Relaxed structures from a DFT study of an O vacancy in a stack of amorphous SiO2 between Ru(0001) electrodes with 1.1 more O per nm²

They can include metastable forms and reference structures, such as a clean host or a free molecule. Learned potentials proposed many of the starting structures, and made any amorphous part.

A periodic cell (O73Ru75Si36), relaxed in r2SCAN:
184
Lattice="9.7515 0 0 0.3751 9.7442 0 0.5397 -0.2174 29.5115" pbc="T T T"
Ru 1.986 8.238 0.004
Ru 3.858 0.615 1.984
Ru 6.481 1.271 1.98
Ru 9.108 1.92 1.998
Ru 1.981 2.58 1.984
Ru 4.611 3.214 1.974
Ru 7.239 3.86 1.999
Ru 9.843 4.5 1.982
Ru 2.734 5.159 2.006
Ru 5.368 5.81 1.971
Ru 7.979 6.449 1.994
Ru 0.82 7.086 2.031
Ru 3.499 7.748 2.021
Ru 6.124 8.403 2.001
Ru 8.742 9.048 2.002
Ru 1.606 9.722 2.017
Ru 9.485 0.408 4.144
Ru 2.376 1.062 4.139
Ru 4.992 1.703 4.132
Ru 7.609 2.354 4.149
Ru 3.12 3.65 4.143
Ru 5.741 4.303 4.146
Ru 8.37 4.95 4.129
Ru 1.236 5.586 4.143
Ru 3.874 6.247 4.14
Ru 1.986 8.196 4.138
Ru 4.62 8.858 4.14
Ru 7.237 9.503 4.147
Ru 0.486 3.008 4.152
Ru 6.49 6.892 4.154
Ru 9.11 7.545 4.153
Ru 1.237 -0.028 6.278
Ru 3.865 0.623 6.29
Ru 6.484 1.274 6.319
Ru 9.111 1.926 6.282
Ru 1.98 2.574 6.289
Ru 4.616 3.217 6.302
Ru 7.244 3.873 6.304
Ru 9.848 4.518 6.301
Ru 2.736 5.171 6.3
Ru 5.355 5.814 6.286
Ru 7.994 6.443 6.287
Ru 0.875 7.116 6.274
Ru 3.484 7.771 6.286
Ru 6.102 8.418 6.292
Ru 8.745 9.073 6.279
Ru 9.511 0.443 8.333
Ru 2.364 1.07 8.343
Ru 4.981 1.722 8.347
Ru 7.609 2.34 8.348
Ru 0.51 2.998 8.347
Ru 3.101 3.656 8.342
Ru 1.284 5.608 8.345
Ru 3.85 6.263 8.341
Ru 6.513 6.953 8.343
Ru 9.096 7.596 8.325
Ru 1.996 8.212 8.341
Ru 4.567 8.852 8.345
Ru 5.705 4.277 8.35
Ru 8.343 4.943 8.412
Ru 7.257 9.511 8.359
O 7.812 7.794 9.995
O 8.074 5.2 10.387
Si 8.05 6.624 11.143
O 9.482 6.878 11.905
O 6.798 6.756 12.175
O 5.486 9.006 12.69
O 2.674 0.644 12.905
O 4.259 6.604 13.053
Si 5.668 7.42 13.106
O 1.787 5.715 13.227
Si 0.655 6.902 13.228
O 1.466 8.297 13.389
Si 4.176 0.298 13.523
O 4.927 1.669 13.974
Si 3.259 5.683 13.953
O 3.995 4.235 14.119
Si 2.343 9.438 14.08
O 9.377 6.87 14.482
O 6.17 7.349 14.631
O 3.845 9.091 14.698
O 0.425 2.861 14.817
O 7.95 4.544 14.825
Si 4.364 2.878 14.941
O 1.144 0.456 15.245
O 2.919 6.28 15.432
O 2.983 2.318 15.532
Si 8.649 5.909 15.53
Si 9.032 3.631 15.65
Si 1.445 1.976 15.736
O 5.4 3.119 16.172
Si 6.22 7.343 16.233
O 9.728 4.98 16.329
O 7.666 6.677 16.54
O 8.49 2.615 16.817
O 6.192 8.854 16.791
O 5.022 6.484 16.922
Si 3.391 6.672 16.919
O 1.18 2.33 17.304
O 3.068 8.218 17.312
Si 5.63 2.83 17.766
O 6.276 1.362 18.024
Si 9.535 2.622 18.103
O 2.613 5.823 18.08
Si 6.163 9.591 18.228
O 4.166 2.962 18.453
O 6.61 3.868 18.511
O 4.29 -0.031 18.817
O 9.233 4.047 18.826
Si 3.388 8.75 18.817
O 9.554 1.537 19.304
O 7.025 8.711 19.261
Si 7.781 4.484 19.433
O 7.497 6.067 19.403
O 2.132 9.564 19.363
Si 2.758 6.116 19.698
O 3.72 7.439 19.74
Si 3.589 3.186 19.941
Si 1.154 1.104 20.12
O 2.216 2.341 20.141
Si 7.55 7.489 20.159
O 3.333 4.744 20.286
O 9.087 7.804 20.481
O 1.522 6.527 20.651
O 4.771 2.801 20.994
O 7.826 3.925 20.962
Si 10.027 7.035 21.544
O 0.747 0.64 21.599
O 6.734 7.315 21.553
O 9.336 5.717 22.191
O 3.576 1.118 22.437
Si 8.508 4.338 22.372
Si 4.622 2.35 22.524
O 10.201 8.11 22.749
O 9.461 3.196 23.037
Si 6.638 7.99 23.015
O 7.687 9.262 23.03
Si 1.2 9.542 22.973
O 5.96 1.748 23.18
O 5.143 8.575 23.18
O 7.282 4.516 23.404
O 2.62 8.91 23.4
Si 3.638 -0.093 23.5
O 4.07 3.545 23.468
Si 6.903 0.745 24.018
O 0.508 0.919 24.133
O 6.875 6.928 24.213
Si 9.436 2.316 24.419
O 7.959 1.726 24.703
Si 6.945 5.385 24.717
O 3.823 0.653 24.924
Si 4.088 4.199 24.945
O 2.997 5.37 25.047
O 6.244 -0.126 25.205
O 5.534 4.825 25.293
O 9.82 3.241 25.712
O 8.039 5.197 25.875
O 3.662 3.041 26.046
O 2.684 7.7 26.245
Si 3.842 1.473 26.293
O 0.76 5.755 26.326
Si 2.336 6.092 26.343
Si 9.363 4.597 26.656
Si 6.347 9.519 26.773
O 5.291 1.275 27.092
O 5.06 8.524 27.149
O 2.754 0.595 27.17
Si 3.357 8.643 27.405
O 7.703 9.148 27.492
O 3.014 5.477 27.705
Ru 8.941 4.66 29.198
Ru 2.849 0.858 29.44
Ru 5.505 1.511 29.412
Ru 4.342 5.981 29.426
Ru 10.026 0.164 29.482
Ru 8.159 2.15 29.454
Ru 0.991 2.762 29.453
Ru 3.67 3.446 29.461
Ru 6.32 4.093 29.453
Ru 1.81 5.385 29.453
Ru 7.049 6.635 29.457
Ru 9.656 7.307 29.466
Ru 5.164 8.563 29.467
Ru 7.79 9.266 29.478
